Relaxed point defects in Ba4Sb2O (I4mm)

Each is one defect in a periodic cell, named by the atoms that it adds and removes. Nearby atoms may have rearranged, and its site needn't be the most stable one. Unless it was free, the lattice is the bulk crystal's, which may come from another functional.

One Ba vacancy (Ba35O9Sb18), relaxed in r2SCAN+rVV10:
62
Lattice="-7.8322 -7.8322 -9.2486 -15.6643 0 -18.4972 15.6643 15.6643 0" pbc="T T T"
O -13.027 2.611 -27.509
O -18.293 -2.636 -27.412
O -7.832 7.658 -27.317
Sb -20.791 -5.221 -25.102
Ba -13.041 2.611 -24.771
Ba -5.194 10.443 -21.707
Sb -12.968 2.611 -21.204
Sb -13.091 -2.57 -21.06
Sb -2.573 7.792 -21.06
Sb -7.832 2.611 -21.047
Sb -7.832 7.816 -21.041
Ba -15.664 -7.813 -18.504
Ba -13.071 -5.221 -18.507
Ba -15.664 -2.63 -18.504
Ba -10.534 -2.534 -18.523
Ba -13.263 0.283 -18.503
Ba -10.442 2.611 -18.535
Ba -7.832 5.234 -18.492
Ba -5.13 7.755 -18.523
Ba -2.593 10.443 -18.507
O -10.461 0.025 -18.164
O -5.203 5.196 -18.164
O 0 10.443 -18.068
Sb -13.055 -2.592 -16
Sb -7.832 2.611 -16.016
Sb -2.609 7.813 -16
Ba -10.47 0 -15.472
Ba -5.194 5.221 -15.472
Ba 0 10.443 -15.438
Ba -7.832 -2.72 -12.562
Ba -7.832 2.611 -12.618
Ba -2.629 7.833 -12.578
Ba 2.629 7.833 -12.578
Ba 2.629 13.052 -12.578
Ba -2.638 2.611 -12.458
Sb 5.136 10.443 -11.955
Sb -5.259 -0.04 -11.811
Sb 0 5.238 -11.793
Ba -5.431 -2.893 -9.254
Ba -2.702 -0.077 -9.275
Ba 0 2.611 -9.278
Ba 2.702 5.298 -9.275
Ba 5.431 8.115 -9.254
Ba 2.609 10.443 -9.287
Ba 5.431 12.771 -9.254
Ba 0 7.82 -9.244
O -2.637 2.611 -9.012
O 2.629 7.857 -8.915
O 7.832 13.227 -8.82
Sb -5.223 -0.019 -6.752
Sb 0 0.01 -6.762
Sb 0 5.212 -6.762
Sb 5.223 5.241 -6.752
Sb 5.127 10.443 -6.604
Ba -2.624 2.611 -6.274
Ba -2.638 -2.611 -6.223
Ba 2.638 7.832 -6.223
Ba 7.832 7.94 -6.232
Ba 7.832 12.946 -6.232
Ba 0 0.109 -3.313
Ba 5.203 5.22 -3.33
Sb 13.091 13.094 -2.562
